Relaxed structures: NbSr on amorphous Al2O3

The learned potential PET-MAD made the oxide and the electrode by melting and quenching. DFT then relaxed the atoms toward forces of 0.1 eV/Å.

A periodic stack of oxide and electrode (Al58Nb17O87Sr16), relaxed in r2SCAN:
178
Lattice="10.5 0 0 0 10.5 0 0 0 26.2213" pbc="T T T"
O 9.198 4.153 0.339
Al 3.009 5.71 0.284
O 6.385 3.374 0.365
Al 0.487 0.262 0.489
O 2.974 3.982 0.564
O 6.659 5.851 0.57
Al 5.877 1.706 0.704
O 4.132 1.234 0.753
O 1.832 9.618 0.912
Al 3.667 9.972 0.938
Al 2.809 2.382 0.988
O 1.197 5.915 1.092
Al 1.255 7.743 1.113
Al 5.838 7.4 1.225
Al 7.63 4.512 1.307
O 9.874 8.004 1.345
Al 10.32 4.975 1.478
O 4.205 6.512 1.579
O 5.133 9.228 1.661
O 10.323 0.929 1.999
O 8.862 5.758 2.234
O 6.317 1.254 2.354
O 2.458 2.155 2.74
O 0.4 3.87 2.723
O 6.759 7.444 2.744
Al 8.606 7.757 2.725
O 8.181 9.551 2.662
O 2.059 7.71 2.783
Al 6.42 9.976 2.759
O 7.468 3.834 2.944
Al 0.682 2.147 2.953
Al 3.405 6.52 3.194
Al 9.384 0.192 3.473
O 2.853 4.884 3.654
Al 6.752 2.41 3.762
Al 8.287 5.254 3.912
Al 3.263 3.173 4.035
O 8.037 1.167 4.217
Al 1.111 8.088 4.196
O 10.342 9.324 4.246
Al 0.987 4.729 4.271
O 5.858 9.422 4.313
O 0.092 1.411 4.402
O 4.903 2.593 4.447
O 8.794 7.045 4.363
Al 6.104 7.466 4.468
O 4.267 7.255 4.614
O 6.631 5.687 4.718
O 9.7 4.561 4.84
O 1.032 6.42 4.869
O 1.758 3.291 5.212
O 7.184 3.058 5.557
O 1.889 8.777 5.616
Al 8.166 1.465 5.99
Al 0.633 2.027 5.954
Al 6.048 9.66 6.034
Al 8.53 7.266 6.126
Al 3.449 8.04 6.136
O 6.981 8.09 6.062
Al 0.127 9.659 6.09
Al 6.678 4.693 6.174
Al 5.268 2.325 6.286
O 9.098 0.022 6.522
O 6.427 0.848 6.516
Al 9.546 4.408 6.602
O 9.579 2.62 6.725
Al 0.992 6.738 6.678
O 10.108 7.933 6.717
O 1.136 0.551 6.803
O 8.167 5.545 6.819
O 4.612 9.111 6.878
O 3.737 1.835 6.977
O 5.315 4.018 6.961
O 2.691 6.783 7.113
O 0.395 5.217 7.392
Sr 3.079 4.378 7.621
Al 2.494 1.085 8.005
Sr 9.752 0.794 8.904
Sr 5.12 9.879 9.233
Sr 0.115 4.794 9.966
Sr 1.581 8.581 11.003
Sr 2.517 2.119 11.211
Sr 7.257 2.987 11.434
Sr 4.233 5.835 11.494
Sr 8.114 7.608 11.546
Nb 9.659 0.107 12.543
Nb 6.801 10.445 12.629
Nb 4.187 9.936 12.925
Nb 1.108 5.263 13.466
Nb 10.143 2.616 13.632
Nb 1.487 0.161 13.662
Nb 4.889 1.865 13.925
Nb 5.45 8.073 13.975
Nb 10.469 8.354 14.121
Nb 2.711 7.165 14.268
Nb 2.07 2.788 14.521
Nb 7.618 1.484 14.644
Nb 4.044 4.699 14.583
Sr 7.768 5.252 14.701
Nb 7.911 9.059 14.771
Nb 5.687 10.343 15.447
Nb 9.975 0.313 15.481
Nb 1.933 5.201 15.93
Sr 2.732 9.757 16.682
Sr 4.993 6.754 17.165
Sr 10.073 3.194 17.337
Sr 4.929 2.769 17.365
Sr 10.084 7.784 17.4
Al 0.098 0.253 18.591
Sr 7.06 10.132 18.744
O 1.32 9.387 18.754
O 0.986 4.632 18.951
O 3.876 8.256 19.019
O 6.721 7.358 19.226
O 0.529 1.848 19.307
O 9.343 9.694 19.428
Al 7.463 3.845 19.515
O 6.205 2.585 19.693
O 4.64 5.725 19.878
Al 2.414 8.686 19.89
O 9.637 6.894 19.99
Al 5.109 7.441 19.976
Al 1.131 3.252 20.115
Al 0.603 5.849 20.135
Al 7.832 6.672 20.392
O 1.876 7.047 20.635
O 2.79 3.136 20.791
Al 9.532 8.616 20.751
Al 4.025 4.489 20.884
O 7.453 5.089 21.096
O 7.195 0.354 21.209
O 5.398 8.672 21.201
Al 6.074 1.88 21.335
O 2.568 9.736 21.345
O 0.469 4.521 21.377
O 8.008 8.086 21.529
O 4.623 0.886 21.887
O 10.221 0.881 21.976
O 4.981 3.407 21.951
O 0.128 8.787 22.053
O 7.535 2.57 22.232
Al 6.917 9.355 22.223
Al 4.227 9.568 22.212
Al 8.565 1.083 22.313
Al 3.454 2.164 22.265
O 3.491 5.415 22.348
Al 2.478 6.831 22.322
Al 1.104 10.366 22.421
Al 7.492 4.273 22.699
O 2.072 1.268 23.065
Al 0.214 4.897 23.059
O 3.381 8.101 23.135
O 0.97 6.494 23.233
O 5.646 9.459 23.474
O 8.095 10.242 23.461
Al 4.417 4.493 23.567
O 9.01 4.669 23.554
Al 0.115 8.056 23.666
O 3.433 3.059 23.902
O 6.232 4.586 23.92
O 1.27 9.368 24.146
O 0.694 3.719 24.319
Al 1.878 2.395 24.442
O 8.915 2.041 24.562
Al 2.77 8.591 24.723
O 9.408 7.604 24.751
Al 9.489 3.58 24.925
Al 8.262 0.553 25.013
O 4.262 5.437 25.145
Al 5.85 9.515 25.198
O 4.087 9.455 25.514
Al 5.838 4.824 25.648
O 6.606 0.581 25.733
O 2.357 7.356 25.878
O 9.443 10.156 25.981
O 1.523 1.654 26.069
O 6.953 8.401 26.138
Al 8.826 8.436 26.114

A periodic stack of oxide and electrode (Al58Nb17O87Sr16), relaxed in r2SCAN:
178
Lattice="10.5 0 0 0 10.5 0 0 0 26.1298" pbc="T T T"
O 4.792 2.295 0.047
O 4.023 5.119 0.052
O 10.263 7.26 0.086
Al 5.904 8.466 0.149
O 6.929 4.043 0.448
O 5.732 10.144 0.371
Al 5.23 3.948 0.595
O 0.464 1.544 0.656
O 7.618 8.167 0.689
Al 0.759 3.274 0.835
O 4.536 7.572 0.817
Al 2.523 5.202 1.029
Al 5.745 1.154 1.126
O 0.451 9.501 1.093
Al 8.039 3.327 1.548
O 7.47 1.581 1.682
O 9.803 3.844 1.667
O 2.295 3.585 1.826
Al 0.268 7.817 1.809
O 1.637 6.497 1.908
Al 0.727 0.443 2.077
O 4.934 4.019 2.427
O 9.219 6.864 2.436
Al 7.686 7.736 2.428
O 4.63 1.389 2.505
Al 4.546 7.414 2.567
O 6.232 6.729 2.775
O 2.181 0.795 2.911
Al 3.534 2.793 2.9
Al 9.516 5.169 2.915
O 7.874 4.431 2.988
Al 8.083 0.55 3.061
O 4.24 8.958 3.143
O 9.881 0.594 3.227
Al 6.218 4.988 3.249
Al 3.72 0.047 3.269
O 7.665 9.275 3.373
O 0.68 8.189 3.571
O 3.588 6.357 3.695
Al 1.718 6.672 3.71
O 0.328 5.438 4.119
O 7.502 1.427 4.386
O 3.031 2.833 4.642
O 4.237 0.309 4.926
Al 10.339 0.539 4.978
O 6.191 4.901 4.974
Al 7.745 9.009 5.23
O 1.986 7.188 5.423
Al 0.573 8.447 5.42
O 10.455 2.248 5.451
Al 3.65 6.655 5.53
O 7.583 7.322 5.484
O 9.334 9.7 5.593
O 1.288 10.135 5.626
Al 1.558 3.051 5.691
Al 6.802 1.412 5.92
Al 0.011 5.654 5.937
Al 3.778 1.611 6.006
O 8.936 4.757 6.117
Al 7.43 5.716 6.07
Al 4.774 9.593 6.129
O 6.536 10.075 6.153
O 5.322 2.463 6.31
Al 5.287 4.261 6.337
O 4.581 7.898 6.304
O 3.871 5.22 6.507
O 1.036 4.415 6.611
O 10.322 7.283 6.572
Al 9.437 3.074 6.846
O 2.285 1.958 6.908
O 7.944 2.056 7.073
O 3.806 0.056 7.296
Al 1.872 0.14 7.353
O 6.447 5.073 7.447
Sr 8.884 0.189 8.486
Sr 4.688 6.459 8.641
Sr 0.745 7.749 8.95
Sr 1.497 3.311 9.068
Sr 7.246 3.564 9.198
Sr 4.49 10.339 9.691
Nb 2.54 5.725 11.536
Nb 0.558 0.102 11.617
Nb 4.01 3.973 11.643
Nb 9.274 2.115 11.729
Sr 9.568 5.889 11.793
Nb 5.976 1.827 11.912
Nb 8.256 10.066 12.011
Nb 2.608 8.609 12.079
Nb 2.902 1.379 12.253
Sr 5.744 7.074 12.495
Nb 1.361 3.27 12.646
Nb 7.137 3.705 12.749
Nb 4.728 10.25 13.058
Nb 0.122 8.695 13.431
Nb 7.475 1.109 14.104
Nb 9.401 3.228 14.124
Nb 0.055 1.003 14.275
Nb 2.254 9.976 14.314
Nb 8.411 9.421 14.608
Sr 2.419 6.319 14.756
Sr 4.357 2.722 14.923
Sr 8.208 5.947 15.463
Sr 5.429 9.287 16.587
Sr 0.963 3.433 17.325
Sr 10.315 8.819 17.291
Sr 7.682 2.033 17.397
Sr 5.414 5.468 18.277
Al 8.631 4.69 18.48
O 9.402 3.055 18.884
O 4.104 7.487 19.019
O 2.334 4.986 19.1
O 1.329 7.905 19.134
O 5.713 9.905 19.083
O 5.961 2.32 19.346
Al 2.566 6.693 19.419
O 8.918 8.397 19.691
O 1.3 2.366 19.756
Al 9.337 6.714 19.796
O 0.136 0.056 19.89
Al 4.474 8.993 19.895
O 2.992 10.132 19.914
Al 6.397 0.748 19.995
O 7.923 5.574 20.047
O 8.192 0.773 20.056
Al 10.034 1.91 20.073
Al 1.415 9.324 20.115
O 3.617 2.674 20.394
Al 2.226 3.808 20.371
Al 2.582 1.263 20.483
Al 9.091 9.853 20.555
Al 5.278 3.207 20.763
O 5.2 5.049 20.761
O 2.738 6.555 21.247
O 10.143 6.571 21.407
O 6.998 3.266 21.511
Al 7.032 5.094 21.491
O 5.672 0.558 21.625
O 4.717 8.423 21.57
O 9.988 2.456 21.813
O 1.238 8.805 21.787
Al 4.529 6.521 21.882
O 1.828 0.911 22.054
Al 1.25 7.058 22.056
O 1.964 3.838 22.151
O 6.372 6.519 22.33
O 9.375 9.999 22.324
Al 8.441 2.948 22.499
O 4.835 3.134 22.66
O 8.466 4.725 22.802
Al 5.043 9.65 22.938
Al 0.652 10.173 22.86
Al 5.847 1.734 22.976
Al 1.178 2.332 22.996
Al 9.487 6.105 23.004
Al 3.41 3.983 23.275
O 7.612 1.608 23.449
O 6.814 9.3 23.432
O 3.952 5.704 23.491
O 0.661 6.279 23.585
Al 6.914 7.527 23.61
Al 8.25 10.421 23.656
O 4.763 0.7 23.913
O 0.3 1.143 24.02
O 8.606 7.288 24.041
O 4.047 8.64 24.081
O 2.632 2.693 24.274
O 0.998 9.233 24.349
O 5.943 7.182 24.99
Al 2.619 8.981 25.004
Al 3.628 1.409 25.076
Al 4.201 6.671 25.128
O 9.091 9.93 25.148
Al 0.947 6.37 25.297
Al 0.456 0.122 25.534
O 2.471 7.212 25.461
Al 8.943 8.217 25.595
O 2.569 0.134 25.682
O 1.208 4.752 25.993

A periodic stack of oxide and electrode (Al58Nb17O87Sr16), relaxed in r2SCAN:
178
Lattice="10.5 0 0 0 10.5 0 0 0 26.2061" pbc="T T T"
O 8.276 9.607 0.038
Al 3.999 1.258 0.19
O 4.923 2.793 0.277
O 5.968 7.554 0.325
Al 2.281 5.476 0.413
Al 9.502 5.309 0.459
Al 4.691 8.803 0.525
O 5.341 10.446 0.52
O 8.916 3.59 0.734
Al 6.594 3.19 0.788
Al 9.974 9.57 0.848
Al 7.051 0 0.938
O 0.64 5.032 0.922
O 8.503 6.526 1.024
O 10.145 0.793 1.083
O 7.457 1.677 1.052
O 2.46 7.065 1.228
O 1.413 9.419 1.309
Al 6.885 6.477 1.498
Al 1.485 0.916 1.58
O 6.082 4.826 1.58
Al 9.172 2.099 1.824
O 3.298 1.313 2.032
O 2.776 4.527 2.005
O 4.264 8.841 2.265
Al 4.468 4.712 2.424
O 9.742 8.755 2.435
O 0.57 2.553 2.504
Al 1.055 4.279 2.508
O 7.051 9.741 2.593
Al 3.205 7.492 2.752
Al 0.898 9.077 3.044
O 4.443 6.32 3.246
O 7.114 7.161 3.16
Al 8.239 8.568 3.327
Al 5.399 9.742 3.347
O 1.169 0.244 3.388
O 8.5 1.846 3.421
Al 3.872 1.967 3.552
O 4.761 3.551 3.71
O 0.136 4.877 3.807
O 5.34 0.941 3.928
O 1.954 7.949 3.946
Al 0.794 1.752 4.143
Al 5.747 6.998 4.28
Al 7.105 1.538 4.419
O 2.41 2.477 4.564
O 5.388 8.631 4.701
O 9.002 8.854 4.918
Al 5.44 4.042 5.326
O 6.835 2.986 5.421
O 2.174 5.504 5.392
O 6.121 5.727 5.411
O 10.337 1.293 5.542
Al 0.118 5.133 5.51
O 7.458 0.401 5.684
Al 2.01 7.224 5.709
Al 2.515 3.842 5.81
Al 9.118 10.494 5.81
O 8.896 4.851 6.089
O 0.248 6.89 6.209
O 4.133 3.693 6.404
O 0.845 3.674 6.502
Al 9.412 8.029 6.477
Al 7.461 5.822 6.648
Al 7.966 3.419 6.738
Sr 4.766 9.922 6.671
O 2.955 8.138 6.82
Al 0.083 2.171 7.106
O 9.881 9.594 7.182
O 8.037 7.314 7.258
O 8.916 2.311 7.625
O 6.887 4.493 7.634
O 0.946 1.185 8.202
Al 0.623 9.96 8.601
Sr 4.808 3.926 8.754
Sr 0.394 6.139 9.018
Nb 3.244 7.975 8.982
Sr 7.692 1.365 9.725
Sr 6.71 7.694 9.751
Nb 4.336 10.264 10.223
Sr 1.468 2.21 10.373
Nb 1.67 8.793 10.812
Nb 3.016 5.694 10.934
Nb 4.849 2.254 11.943
Nb 4.031 7.957 11.94
Sr 8.726 4.9 12.12
Nb 5.302 5.148 12.072
Sr 9.437 9.28 12.393
Nb 5.887 10.098 12.369
Nb 2.907 0.213 12.577
Nb 1.328 6.578 12.602
Nb 2.738 3.965 13.176
Nb 6.175 7.374 13.445
Nb 1.955 8.661 14.022
Sr 7.492 2.11 14.202
Nb 3.699 6.575 14.365
Nb 4.175 1.617 14.501
Nb 4.897 4.14 14.494
Nb 4.444 9.425 14.581
Sr 10.335 6.019 15.419
Sr 7.584 9.236 15.985
Sr 0.663 1.367 16.219
Sr 2.981 4.391 17.202
Sr 6.934 5.616 17.157
Sr 2.863 8.546 17.57
O 9.453 5.546 17.85
Sr 5.328 1.561 17.906
Al 9.588 7.377 18.122
O 10.486 2.46 18.463
Al 10.208 4.217 18.718
O 0.73 7.825 18.7
O 1.328 4.844 18.973
O 3.843 3.182 19.233
O 8.602 7.793 19.62
O 8.798 0.398 19.727
Al 5.147 4.48 19.698
O 6.771 5.729 19.739
Al 9.58 1.919 19.907
O 2.518 0.581 19.952
O 9.004 3.706 20.041
Al 1.252 7.983 20.324
O 3.014 8.361 20.309
Al 3.902 10.037 20.337
Al 2.914 2.194 20.351
Al 8.943 9.351 20.437
Al 2.13 5.019 20.479
O 3.862 5.553 20.532
Al 7.665 4.575 20.768
Al 7.298 7.174 20.775
O 6.203 3.613 21.076
O 0.132 9.106 21.157
O 1.872 3.426 21.278
O 1.49 6.489 21.287
Al 3.919 7.175 21.355
O 5.64 7.561 21.389
O 7.664 8.928 21.609
O 9.944 1.842 21.706
O 3.998 2.134 21.736
O 8.102 5.898 21.921
O 4.413 9.885 22.09
Al 6.02 9.137 22.223
Al 5.659 2.416 22.322
O 7.022 1.363 22.689
Al 0.268 3.086 22.749
Al 3.123 3.318 22.827
Al 8.733 1.187 22.932
O 0.014 4.849 22.856
Al 0.337 9.179 22.908
O 2.753 5.047 23.143
Al 1.273 6.13 23.101
O 3.401 7.552 23.064
O 10.459 7.432 23.264
Al 9.135 6.132 23.381
O 9.383 10.066 23.548
O 1.729 2.428 23.594
O 4.762 3.311 23.625
O 1.789 9.891 23.614
Al 3.81 9.375 23.785
O 9.385 2.482 24.001
O 5.685 8.822 23.978
O 5.393 5.936 24.325
Al 3.582 6.184 24.271
O 8.024 7.417 24.268
Al 2.166 0.946 24.431
O 3.889 0.597 24.591
Al 6.322 7.351 24.717
Al 8.948 8.811 24.793
O 9.195 5.167 24.926
O 1.837 6.561 25.02
Al 8.592 3.531 25.112
Al 5.144 4.161 25.083
O 6.887 3.754 25.315
O 3.415 8.66 25.535
O 3.669 4.987 25.699
O 0.014 8.586 25.662
O 2.105 1.296 26.148
Al 1.76 8.147 26.091
